Relaxed structures from a DFT study of interstitial H in amorphous Ga-Zn oxide (Ga:Zn = 2:1)

They can include metastable forms and reference structures, such as a clean host or a free molecule. Learned potentials proposed many of the starting structures, and made any amorphous part.

A periodic cell (Ga48HO96Zn24, charge +1), relaxed in r2SCAN:
169
Lattice="12.9388 0 0 0 12.9388 0 0 0 12.9388" pbc="T T T"
O 7.445 1.337 0.1
Zn 0.477 2.918 0.076
O 1.404 8.688 0.126
O 10.212 12.301 0.113
Ga 5.438 4.483 0.228
O 3.808 5.377 0.153
O 4.375 8.291 0.334
Zn 3.861 12.694 0.467
Ga 9.142 0.803 0.575
O 8.872 4.824 0.562
Zn 10.372 3.566 0.873
O 7.005 9.381 0.862
Ga 5.219 9.83 0.871
O 11.929 9.904 1.027
O 6.129 5.911 1.153
Ga 1.052 7.278 1.244
O 5.258 3.008 1.283
Ga 9.941 6.181 1.278
Ga 4.43 6.805 1.416
O 2.041 12.456 1.377
Ga 6.279 1.507 1.49
Ga 11.009 11.415 1.482
O 10.255 1.799 1.765
O 9.784 7.9 1.849
O 5.055 0.216 1.85
O 0.439 2.491 1.958
H 8.717 11.639 2.048
O 8.257 12.512 2.014
O 2.607 7.021 2.199
Zn 8.305 9.072 2.218
O 12.363 12.464 2.171
Ga 12 1.315 2.349
O 10.694 4.905 2.399
O 12.588 7.341 2.401
Ga 11.375 8.71 2.355
O 4.831 10.073 2.624
O 9.78 10.537 2.577
O 2.891 4.141 2.849
Zn 6.621 5.58 3.008
Ga 1.241 11.912 2.968
Zn 4.489 3.243 3.128
O 7.137 1.61 3.222
O 1.295 10.001 3.24
Ga 1.204 3.504 3.273
O 4.973 6.771 3.259
Ga 2.565 5.825 3.595
Zn 3.188 9.865 3.557
O 8.309 6.21 3.657
Ga 7.584 12.806 3.715
Zn 4.573 12.89 3.713
Ga 9.628 4.952 3.911
O 0.83 5.187 3.882
Zn 9.78 1.795 4.034
O 7.532 9.166 3.999
O 11.687 1.69 4.121
O 5.914 4.161 4.094
O 11.552 9.264 4.138
Ga 5.941 10.042 4.118
O 3.027 11.814 4.116
Zn 12.424 6.472 4.255
O 6.207 11.844 4.406
Zn 9.935 10.28 4.476
O 4.708 1.752 4.576
O 9.005 3.386 4.613
O 0.678 12.623 4.626
Ga 6.51 2.59 4.723
Ga 0.379 9.313 4.723
O 8.984 0.213 4.86
O 1.354 2.663 4.898
Ga 4.785 7.198 5.007
Zn 7.856 7.531 5.012
O 10.828 5.788 5.071
O 4.567 9.091 5.095
Ga 0.138 1.283 5.278
O 3.169 6.315 5.29
O 0.678 7.614 5.395
Ga 2.137 11.831 5.798
O 6.253 6.897 6.037
O 0.943 10.404 6.095
O 9.163 10.714 6.092
Zn 3.713 1.725 6.23
O 7.162 2.263 6.394
O 9.229 7.93 6.442
Ga 9.888 6.217 6.546
Zn 8.869 3.272 6.597
Ga 1.14 3.554 6.567
Ga 1.881 6.679 6.626
Ga 9.067 12.491 6.585
O 2.136 0.559 6.693
O 8.375 5.148 6.708
O 12.696 2.269 6.864
O 3.6 11.156 6.923
O 2.903 3.303 7.054
O 0.583 5.264 7.071
Zn 4.117 9.329 7.084
Ga 6.773 5.76 7.409
Ga 9.226 9.467 7.448
O 10.616 12.792 7.48
O 2.451 8.227 7.589
O 4.866 0.932 7.705
Zn 0.882 9.318 7.659
O 7.598 12.654 7.728
Ga 6.656 1.339 7.892
O 9.841 2.518 8.016
Ga 11.411 1.501 8.061
O 10.652 5.665 8.118
O 5.665 4.511 8.183
O 2.977 5.837 8.159
Ga 3.815 4.233 8.347
Ga 4.169 12.263 8.266
O 12.767 7.73 8.411
O 4.9 8.188 8.45
O 10.685 10.005 8.44
O 12.778 0.158 8.529
Ga 1.545 0.678 8.452
Ga 12.449 5.949 8.487
O 7.746 9.788 8.476
Ga 11.652 11.64 8.738
O 7.595 6.67 8.835
Ga 3.37 7.397 9.091
O 0.16 10.35 9.132
Ga 7.283 11.436 9.13
Zn 6.651 8.316 9.189
O 1.606 2.22 9.441
Ga 9.299 6.186 9.36
O 5.413 11.442 9.39
O 2.689 12.48 9.359
Ga 11.755 8.85 9.467
O 7.103 2.038 9.553
O 11.583 2.173 9.902
Zn 9.714 3.001 9.92
O 10.255 7.643 9.905
O 4.077 3.37 10.033
Zn 6.066 3.619 9.954
Zn 1.763 10.934 10.123
Zn 0.182 3.308 10.186
O 12.698 5.208 10.166
O 3.213 9.629 10.432
O 11.02 12.162 10.421
O 9.11 4.74 10.479
O 7.939 12.075 10.686
Ga 2.823 2.28 10.848
O 2.853 6.824 10.782
Ga 4.85 10.392 10.836
O 6.252 9.175 10.92
Zn 7.765 1.021 11.064
Ga 11.311 0.84 11.251
O 11.893 8.961 11.31
Zn 9.582 11.304 11.38
O 6.474 4.429 11.649
O 9.658 1.623 11.702
O 1.77 3.635 11.699
Ga 10.21 8.049 11.719
O 0.875 11.312 11.843
Ga 8.065 5.3 11.944
Ga 2.431 5.398 11.902
O 8.323 7.135 11.9
Ga 12.24 5.523 11.97
Zn 2.962 8.422 11.951
O 9.215 9.561 12.029
O 2.798 0.883 12.069
Ga 7.53 8.794 12.154
O 12.761 1.095 12.415
O 11.793 3.847 12.53
Ga 0.086 9.79 12.479
O 4.697 11.096 12.558
O 10.998 6.662 12.689
Ga 1.238 12.891 12.7
O 0.897 5.947 12.85

A periodic cell (Ga48HO96Zn24, charge +1), relaxed in HSE06:
169
Lattice="12.9388 0 0 0 12.9388 0 0 0 12.9388" pbc="T T T"
O 7.458 1.326 0.113
Zn 0.473 2.918 0.082
O 3.816 5.369 0.136
O 1.391 8.674 0.112
O 10.208 12.296 0.126
Ga 5.449 4.488 0.228
O 4.375 8.288 0.339
O 8.882 4.838 0.543
Zn 3.863 12.692 0.466
Ga 9.158 0.807 0.579
Zn 10.378 3.579 0.88
O 7.011 9.371 0.853
Ga 5.231 9.819 0.869
O 11.926 9.905 1.027
O 6.115 5.91 1.171
Ga 1.049 7.267 1.233
O 5.283 3.011 1.277
Ga 9.944 6.192 1.262
Ga 4.42 6.795 1.406
O 2.036 12.463 1.376
Ga 6.291 1.506 1.496
Ga 11.015 11.415 1.486
O 5.051 0.235 1.847
O 10.272 1.805 1.755
O 9.79 7.902 1.854
O 0.431 2.503 1.97
O 8.281 12.528 2.041
H 8.749 11.664 2.086
O 2.601 7.002 2.173
Zn 8.315 9.088 2.217
O 12.363 12.467 2.172
Ga 11.384 8.704 2.348
Ga 12.004 1.315 2.355
O 10.679 4.924 2.392
O 12.593 7.34 2.391
O 4.841 10.059 2.62
O 9.781 10.556 2.586
O 2.896 4.129 2.853
Zn 6.602 5.563 3.026
Ga 1.244 11.914 2.966
Zn 4.492 3.227 3.113
O 7.119 1.606 3.24
O 1.303 10.008 3.241
Ga 1.208 3.518 3.275
O 4.9 6.706 3.273
Ga 2.608 5.823 3.583
Zn 3.197 9.875 3.552
O 8.29 6.199 3.669
Ga 7.585 12.813 3.726
Zn 4.58 12.884 3.708
Ga 9.629 4.968 3.91
O 0.858 5.205 3.865
O 7.518 9.154 3.991
O 11.691 1.662 4.127
Zn 9.793 1.794 4.062
O 5.905 4.136 4.101
O 11.569 9.27 4.122
Ga 5.942 10.037 4.116
O 3.031 11.811 4.119
Zn 12.443 6.469 4.254
O 6.214 11.835 4.395
Zn 9.973 10.293 4.482
O 4.691 1.739 4.586
O 9.049 3.398 4.622
O 0.695 12.633 4.618
Ga 6.471 2.566 4.742
Ga 0.387 9.316 4.715
O 8.97 0.224 4.882
O 1.335 2.683 4.902
Ga 4.776 7.19 5.014
Zn 7.85 7.532 5.018
O 10.824 5.815 5.062
O 4.575 9.079 5.091
Ga 0.149 1.285 5.278
O 3.156 6.325 5.295
O 0.67 7.626 5.407
Ga 2.139 11.829 5.795
O 6.243 6.885 6.036
O 0.946 10.405 6.086
O 9.181 10.718 6.092
Zn 3.703 1.718 6.247
O 7.147 2.268 6.404
O 9.225 7.935 6.447
Ga 9.888 6.228 6.539
Zn 8.856 3.283 6.596
Ga 1.137 3.554 6.575
Ga 1.873 6.68 6.623
Ga 9.065 12.486 6.596
O 2.125 0.552 6.693
O 8.379 5.161 6.718
O 12.701 2.262 6.865
O 3.597 11.156 6.926
O 2.896 3.3 7.062
O 0.584 5.263 7.078
Zn 4.103 9.324 7.081
Ga 6.774 5.762 7.412
Ga 9.227 9.472 7.447
O 10.602 12.792 7.5
O 2.442 8.217 7.596
Zn 0.871 9.312 7.648
O 4.867 0.916 7.705
O 7.594 12.653 7.73
Ga 6.65 1.333 7.898
O 9.849 2.527 8.008
Ga 11.407 1.499 8.058
O 10.651 5.685 8.11
O 5.662 4.521 8.189
O 2.978 5.828 8.155
Ga 3.817 4.232 8.344
Ga 4.163 12.256 8.271
O 12.761 7.731 8.418
O 10.685 10.005 8.438
O 12.77 0.155 8.517
Ga 1.535 0.673 8.45
Ga 12.444 5.954 8.486
O 4.887 8.19 8.455
O 7.744 9.797 8.466
Ga 11.647 11.641 8.748
O 7.594 6.679 8.83
Ga 3.369 7.379 9.083
O 0.158 10.351 9.125
Ga 7.275 11.435 9.127
Zn 6.642 8.326 9.181
Ga 9.296 6.197 9.349
O 2.68 12.478 9.348
O 1.602 2.208 9.444
O 5.41 11.443 9.395
Ga 11.756 8.856 9.465
O 7.082 2.026 9.559
O 11.584 2.167 9.897
Zn 9.729 3.011 9.909
O 10.258 7.644 9.9
O 4.068 3.361 10.024
Zn 6.055 3.614 9.961
Zn 1.758 10.935 10.131
Zn 0.183 3.305 10.184
O 12.687 5.204 10.158
O 11.027 12.161 10.43
O 9.107 4.748 10.459
O 3.219 9.65 10.456
O 7.937 12.072 10.675
Ga 2.816 2.278 10.845
O 2.857 6.818 10.776
Ga 4.857 10.397 10.846
O 6.257 9.181 10.92
Zn 7.762 1.013 11.071
Ga 11.314 0.842 11.247
O 11.89 8.967 11.305
Zn 9.576 11.314 11.39
O 9.66 1.611 11.699
O 1.771 3.635 11.695
O 6.48 4.438 11.651
Ga 10.212 8.051 11.706
Ga 8.074 5.303 11.927
Ga 2.433 5.395 11.897
O 8.325 7.136 11.891
Zn 2.963 8.419 11.95
O 0.872 11.308 11.855
Ga 12.241 5.523 11.962
O 9.215 9.556 12.016
O 2.795 0.881 12.062
Ga 7.536 8.793 12.147
O 12.768 1.095 12.404
O 11.798 3.856 12.532
Ga 0.081 9.786 12.48
O 4.715 11.094 12.568
O 11.001 6.667 12.675
Ga 1.239 12.89 12.697
O 0.898 5.945 12.834

A periodic cell (Ga48HO96Zn24, charge -1), relaxed in r2SCAN:
169
Lattice="12.9388 0 0 0 12.9388 0 0 0 12.9388" pbc="T T T"
Zn 0.415 3.007 0.055
O 3.795 5.303 0.115
O 10.147 12.387 0.059
O 7.545 1.187 0.158
Ga 5.42 4.387 0.241
O 1.255 8.851 0.2
O 4.307 8.241 0.253
Zn 3.783 12.704 0.441
Ga 9.358 1.094 0.541
O 8.742 4.855 0.61
Zn 10.504 4.08 0.746
O 6.928 9.479 0.779
Ga 5.133 9.784 0.836
H 8.163 7.352 1.003
O 11.633 10.161 1.133
O 10.659 2.232 1.246
O 6.043 5.84 1.201
O 5.305 2.897 1.291
Ga 4.381 6.753 1.347
Ga 1.051 7.351 1.254
O 1.934 12.472 1.373
Ga 6.324 1.374 1.494
Ga 9.249 6.412 1.739
Ga 10.539 11.711 1.737
O 5.049 0.096 1.769
O 0.578 2.548 1.914
O 2.627 7.039 2.13
Zn 8.248 9.145 2.116
Ga 11.999 1.512 2.245
O 12.189 12.602 2.158
O 9.427 0.344 2.389
O 10.622 5.203 2.376
Ga 11.479 8.844 2.422
O 12.703 7.522 2.507
O 9.844 8.098 2.513
O 4.776 9.787 2.627
O 9.182 10.847 2.807
Ga 0.898 11.98 2.837
O 3.028 4.125 2.882
Zn 6.51 5.381 3.031
O 7.126 1.238 3.196
Zn 4.536 3.083 3.172
Ga 1.307 3.57 3.24
O 1.187 10.142 3.208
O 4.785 6.518 3.334
Zn 3.074 10.085 3.304
O 8.307 5.991 3.518
Ga 8.075 12.431 3.488
Ga 2.754 5.853 3.559
O 0.936 5.282 3.742
Zn 4.837 12.758 3.699
Ga 9.725 4.777 3.918
Zn 9.82 1.542 3.98
O 11.739 1.807 4.049
O 7.503 8.928 3.973
O 6.055 3.889 4.078
O 11.536 9.607 4.138
Ga 5.953 9.895 4.107
O 6.479 11.642 4.07
Zn 12.433 6.438 4.197
O 3.345 11.706 4.304
O 9.096 3.2 4.537
Zn 9.613 9.817 4.474
O 0.86 12.726 4.534
O 4.749 1.602 4.594
Ga 6.61 2.271 4.675
Ga 0.324 9.409 4.748
O 1.383 2.751 4.884
Zn 7.867 7.312 4.943
O 8.9 0.183 5.016
O 10.876 5.679 5.086
Ga 4.786 7.155 5.067
Ga 0.184 1.344 5.187
O 4.745 9.003 5.247
O 3.126 6.346 5.341
O 0.583 7.684 5.393
Ga 2.249 11.832 5.785
O 6.288 6.667 5.958
O 0.978 10.473 6.09
O 9.054 10.572 6.122
Zn 3.761 1.68 6.246
O 7.156 2.189 6.42
O 9.276 7.859 6.351
Zn 8.895 3.139 6.503
Ga 1.176 3.562 6.588
O 8.421 5.037 6.574
Ga 9.916 6.136 6.555
Ga 1.803 6.734 6.59
Ga 9.041 12.338 6.627
O 2.176 0.546 6.709
O 12.732 2.249 6.824
O 2.942 3.277 7.05
O 0.574 5.283 7.038
Zn 4.171 9.304 7.136
O 3.553 11.097 7.076
Ga 6.84 5.604 7.361
Ga 9.195 9.351 7.475
O 10.589 12.742 7.496
O 2.444 8.207 7.593
O 4.883 0.883 7.738
Zn 0.936 9.384 7.66
O 7.58 12.535 7.79
Ga 6.687 1.246 7.917
Ga 11.422 1.481 8.022
O 9.854 2.49 7.972
O 5.699 4.445 8.21
O 10.647 5.669 8.158
O 2.96 5.785 8.21
Ga 4.137 12.257 8.35
Ga 1.522 0.715 8.443
Ga 3.838 4.208 8.358
O 12.779 7.779 8.384
O 10.665 9.97 8.423
O 12.77 0.14 8.498
Ga 12.448 5.999 8.467
O 4.888 8.123 8.501
O 7.737 9.657 8.547
O 7.67 6.641 8.674
Ga 11.61 11.633 8.725
Ga 3.334 7.356 9.1
O 0.148 10.376 9.119
Ga 7.255 11.311 9.178
Zn 6.641 8.169 9.26
O 1.542 2.272 9.424
Ga 9.287 6.212 9.45
O 5.383 11.402 9.441
O 2.652 12.547 9.423
Ga 11.783 8.886 9.474
O 7.116 1.948 9.581
O 11.597 2.176 9.84
Zn 9.677 2.96 9.882
O 10.329 7.642 9.913
O 4.083 3.308 10.022
Zn 6.075 3.52 9.982
O 12.783 5.337 10.141
Zn 1.698 10.991 10.167
Zn 0.096 3.391 10.261
O 3.119 9.648 10.427
O 10.988 12.137 10.41
O 9.091 4.7 10.473
O 7.905 11.959 10.726
Ga 2.765 2.295 10.825
O 2.785 6.879 10.806
Ga 4.786 10.328 10.846
O 6.19 9.131 10.928
Zn 7.782 0.9 11.097
Ga 11.294 0.84 11.186
O 11.849 9.1 11.331
O 9.624 1.655 11.53
O 8.15 7.078 11.481
Zn 9.566 11.282 11.474
O 1.76 3.673 11.678
O 6.454 4.364 11.665
Ga 10.235 8.084 11.719
Ga 8.046 5.284 11.944
Ga 2.404 5.421 11.885
Ga 12.234 5.755 11.917
O 0.78 11.38 11.865
Zn 2.777 8.496 11.969
O 2.761 0.917 12.076
O 9.156 9.498 12.091
Ga 7.482 8.688 12.15
O 12.758 1.187 12.313
O 11.874 4.016 12.319
Ga 12.82 9.971 12.622
O 4.544 11.046 12.557
Ga 1.181 0.027 12.681
O 10.948 6.758 12.722
O 0.907 6.063 12.839

A periodic cell (Ga48HO96Zn24, charge -1), relaxed in HSE06:
169
Lattice="12.9388 0 0 0 12.9388 0 0 0 12.9388" pbc="T T T"
Zn 0.42 3.001 0.056
O 3.803 5.296 0.099
O 10.139 12.384 0.068
O 7.551 1.188 0.165
Ga 5.427 4.385 0.237
O 1.25 8.833 0.188
O 4.309 8.237 0.265
Zn 3.785 12.702 0.445
Ga 9.359 1.09 0.543
O 8.747 4.857 0.593
Zn 10.507 4.08 0.751
O 6.934 9.471 0.776
Ga 5.144 9.773 0.84
H 8.112 7.324 1.017
O 11.645 10.166 1.135
O 10.655 2.228 1.248
O 6.026 5.825 1.216
Ga 1.052 7.341 1.244
O 5.315 2.896 1.281
Ga 4.376 6.741 1.341
O 1.926 12.481 1.375
Ga 6.333 1.378 1.499
Ga 9.225 6.403 1.741
Ga 10.543 11.715 1.738
O 5.044 0.121 1.772
O 0.566 2.557 1.922
O 2.625 7.012 2.115
Zn 8.251 9.149 2.123
Ga 11.994 1.514 2.247
O 12.185 12.607 2.164
O 9.421 0.345 2.391
O 10.6 5.204 2.379
Ga 11.477 8.836 2.406
O 12.711 7.527 2.498
O 9.847 8.094 2.454
O 4.782 9.796 2.627
O 9.195 10.856 2.811
Ga 0.893 11.988 2.837
O 3.023 4.118 2.895
Zn 6.505 5.385 3.047
O 7.124 1.24 3.205
Zn 4.537 3.077 3.155
Ga 1.303 3.573 3.243
O 1.192 10.156 3.211
O 4.773 6.52 3.337
Zn 3.082 10.106 3.31
O 8.302 5.997 3.532
Ga 8.078 12.438 3.493
Ga 2.757 5.849 3.557
O 0.94 5.283 3.741
Zn 4.843 12.759 3.7
Ga 9.723 4.792 3.928
Zn 9.81 1.548 3.982
O 11.735 1.79 4.049
O 7.506 8.936 3.976
O 6.051 3.876 4.07
O 11.539 9.584 4.126
Ga 5.957 9.896 4.106
O 6.486 11.639 4.061
Zn 12.441 6.444 4.197
O 3.353 11.709 4.322
O 9.121 3.214 4.55
Zn 9.637 9.861 4.481
O 0.863 12.734 4.531
O 4.744 1.601 4.597
Ga 6.589 2.264 4.683
Ga 0.326 9.411 4.735
O 1.364 2.76 4.886
O 8.91 0.173 5.019
Zn 7.864 7.327 4.957
O 10.87 5.701 5.088
Ga 4.784 7.153 5.066
Ga 0.18 1.347 5.182
O 3.121 6.357 5.334
O 4.763 8.997 5.251
O 0.586 7.693 5.394
Ga 2.246 11.829 5.789
O 6.28 6.656 5.956
O 0.976 10.469 6.079
O 9.07 10.578 6.134
Zn 3.755 1.671 6.253
O 7.153 2.178 6.419
O 9.267 7.862 6.37
Zn 8.883 3.147 6.51
Ga 1.172 3.56 6.59
O 8.422 5.047 6.588
Ga 9.914 6.144 6.559
Ga 1.802 6.734 6.582
Ga 9.042 12.343 6.634
O 2.174 0.536 6.713
O 12.735 2.244 6.823
O 0.582 5.284 7.044
O 2.935 3.273 7.05
Zn 4.164 9.299 7.133
O 3.545 11.091 7.084
Ga 6.839 5.611 7.366
Ga 9.198 9.356 7.483
O 10.578 12.748 7.516
O 2.436 8.193 7.598
Zn 0.925 9.375 7.649
O 4.883 0.865 7.731
O 7.578 12.536 7.789
Ga 6.679 1.239 7.917
Ga 11.42 1.482 8.021
O 9.866 2.502 7.973
O 5.7 4.447 8.207
O 10.647 5.688 8.158
O 2.973 5.774 8.199
Ga 3.844 4.199 8.35
Ga 1.516 0.707 8.442
O 12.77 7.779 8.389
O 10.669 9.976 8.424
Ga 4.131 12.249 8.353
O 12.765 0.138 8.483
Ga 12.446 6.003 8.466
O 4.879 8.123 8.506
O 7.735 9.668 8.541
O 7.661 6.643 8.681
Ga 11.608 11.637 8.735
Ga 3.337 7.335 9.091
O 0.149 10.377 9.111
Ga 7.249 11.316 9.175
Zn 6.634 8.182 9.257
O 1.545 2.257 9.426
Ga 9.283 6.224 9.448
O 5.382 11.406 9.447
O 2.647 12.544 9.417
Ga 11.782 8.893 9.473
O 7.09 1.935 9.581
O 11.604 2.171 9.84
Zn 9.698 2.97 9.885
O 10.319 7.657 9.904
O 4.078 3.297 10.01
Zn 6.067 3.518 9.983
O 12.778 5.328 10.13
Zn 1.697 10.988 10.174
Zn 0.107 3.386 10.254
O 10.998 12.139 10.42
O 9.09 4.709 10.461
O 3.129 9.668 10.453
O 7.909 11.963 10.714
Ga 2.765 2.291 10.821
O 2.793 6.869 10.797
O 6.194 9.137 10.935
Ga 4.795 10.337 10.859
Zn 7.78 0.9 11.098
Ga 11.296 0.843 11.185
O 11.85 9.106 11.325
O 9.627 1.648 11.527
O 8.15 7.079 11.484
Zn 9.561 11.287 11.478
O 1.766 3.67 11.673
O 6.457 4.371 11.663
Ga 10.242 8.085 11.709
Ga 8.052 5.287 11.933
Ga 2.409 5.417 11.881
Ga 12.243 5.745 11.907
O 0.785 11.375 11.876
Zn 2.788 8.488 11.966
O 2.76 0.913 12.07
Ga 7.49 8.688 12.148
O 9.161 9.492 12.085
O 12.761 1.18 12.312
O 11.884 4.016 12.327
Ga 12.824 9.964 12.621
O 4.565 11.045 12.573
Ga 1.183 0.023 12.678
O 10.961 6.756 12.687
O 0.913 6.059 12.826

A periodic cell (Ga48O96Zn24), relaxed in r2SCAN:
168
Lattice="12.9388 0 0 0 12.9388 0 0 0 12.9388" pbc="T T T"
Zn 0.474 2.997 0.065
O 10.127 12.363 0.065
O 7.512 1.202 0.166
O 3.819 5.348 0.161
O 1.244 8.857 0.214
Ga 5.451 4.452 0.269
O 4.287 8.265 0.27
Zn 3.775 12.715 0.451
Ga 9.31 1.026 0.553
O 8.854 4.945 0.564
Zn 10.49 3.878 0.66
O 6.917 9.386 0.833
Ga 5.126 9.791 0.852
O 11.639 10.17 1.134
O 6.108 5.918 1.192
O 10.627 2.129 1.281
O 5.325 2.95 1.291
Ga 1.042 7.366 1.276
Ga 9.854 6.312 1.362
Ga 4.406 6.798 1.384
O 1.922 12.46 1.367
Ga 6.302 1.407 1.512
Ga 10.536 11.696 1.736
O 5.021 0.14 1.791
O 0.569 2.547 1.924
O 9.737 8.047 1.883
O 2.616 7.092 2.167
Zn 8.199 9.176 2.21
O 12.178 12.584 2.174
Ga 12.017 1.49 2.269
O 10.765 5.035 2.347
Ga 11.37 8.808 2.337
O 9.364 0.286 2.401
O 12.573 7.456 2.421
O 4.764 9.807 2.639
O 9.248 10.778 2.83
Ga 0.9 11.97 2.837
O 3.013 4.145 2.868
Zn 6.612 5.448 3.019
O 7.116 1.283 3.212
Zn 4.544 3.15 3.165
Ga 1.298 3.584 3.242
O 1.149 10.122 3.208
O 4.803 6.533 3.328
Zn 3.05 10.058 3.325
Ga 8.021 12.48 3.522
Ga 2.753 5.867 3.561
O 8.358 6.083 3.564
O 0.939 5.299 3.738
Zn 4.783 12.787 3.712
Ga 9.702 4.833 3.855
Zn 9.791 1.57 3.966
O 6.073 3.948 4.048
O 7.495 8.954 4.02
O 11.717 1.789 4.06
O 11.443 9.396 4.107
Ga 5.929 9.91 4.125
O 6.449 11.662 4.072
Zn 12.451 6.449 4.205
O 3.303 11.704 4.298
O 9.102 3.249 4.516
O 0.836 12.728 4.531
O 4.734 1.646 4.591
Zn 9.66 9.993 4.571
Ga 6.584 2.329 4.68
Ga 0.278 9.385 4.725
O 1.366 2.76 4.883
O 8.91 0.188 5.027
O 10.864 5.724 5.034
Zn 7.874 7.332 4.989
Ga 4.8 7.154 5.071
Ga 0.17 1.35 5.196
O 4.719 9.007 5.245
O 3.144 6.34 5.343
O 0.602 7.682 5.374
Ga 2.197 11.835 5.78
O 6.287 6.708 6.009
O 0.894 10.477 6.069
Zn 3.74 1.696 6.241
O 9.039 10.618 6.2
O 7.149 2.226 6.416
O 9.265 7.875 6.42
Zn 8.896 3.173 6.479
Ga 9.931 6.152 6.516
Ga 1.166 3.571 6.585
Ga 1.825 6.734 6.589
O 2.153 0.559 6.704
O 8.43 5.067 6.662
Ga 9.028 12.4 6.668
O 12.723 2.264 6.831
O 0.577 5.298 7.025
O 2.927 3.287 7.06
Zn 4.131 9.318 7.126
O 3.499 11.107 7.073
Ga 6.832 5.637 7.408
Ga 9.186 9.369 7.53
O 10.6 12.756 7.504
O 2.415 8.221 7.598
Zn 0.896 9.39 7.646
O 4.871 0.902 7.736
O 7.562 12.588 7.81
Ga 6.668 1.3 7.921
Ga 11.415 1.499 8.028
O 9.827 2.484 7.957
O 10.686 5.653 8.109
O 5.682 4.467 8.223
O 2.944 5.803 8.212
Ga 4.115 12.272 8.334
Ga 1.517 0.739 8.446
Ga 3.822 4.223 8.366
O 12.747 7.796 8.383
O 12.767 0.164 8.522
Ga 12.475 6.009 8.458
O 4.86 8.146 8.493
O 10.639 9.989 8.491
O 7.713 9.692 8.57
Ga 11.616 11.65 8.741
O 7.638 6.631 8.791
Ga 3.315 7.373 9.108
O 0.132 10.378 9.129
Zn 6.606 8.211 9.227
Ga 7.224 11.354 9.181
O 1.541 2.29 9.441
Ga 9.339 6.165 9.353
O 5.355 11.412 9.431
O 2.644 12.566 9.424
Ga 11.766 8.884 9.502
O 7.132 2.009 9.582
O 11.569 2.214 9.839
Zn 9.616 2.947 9.858
O 10.302 7.605 9.93
O 4.082 3.328 10.034
Zn 6.062 3.563 9.994
O 12.784 5.345 10.139
Zn 1.687 11.007 10.157
Zn 0.096 3.394 10.258
O 3.102 9.666 10.447
O 10.987 12.189 10.411
O 9.102 4.731 10.473
O 7.863 12.002 10.734
Ga 2.772 2.304 10.836
O 2.794 6.888 10.819
Ga 4.763 10.356 10.849
O 6.158 9.136 10.924
Zn 7.75 0.94 11.105
Ga 11.291 0.888 11.189
O 11.833 9.037 11.361
Zn 9.561 11.344 11.421
O 9.61 1.681 11.559
O 1.791 3.693 11.7
O 6.473 4.419 11.676
Ga 10.159 8.085 11.719
O 8.269 7.167 11.843
Ga 8.05 5.332 11.916
Ga 2.44 5.437 11.914
Ga 12.284 5.727 11.916
O 0.754 11.378 11.854
Zn 2.765 8.506 11.982
O 9.149 9.581 12.011
O 2.75 0.92 12.082
Ga 7.473 8.824 12.129
O 12.758 1.2 12.32
O 11.908 3.992 12.311
Ga 12.81 9.964 12.616
O 4.586 11.07 12.571
Ga 1.169 0.018 12.673
O 10.972 6.742 12.73
O 0.922 6.072 12.852
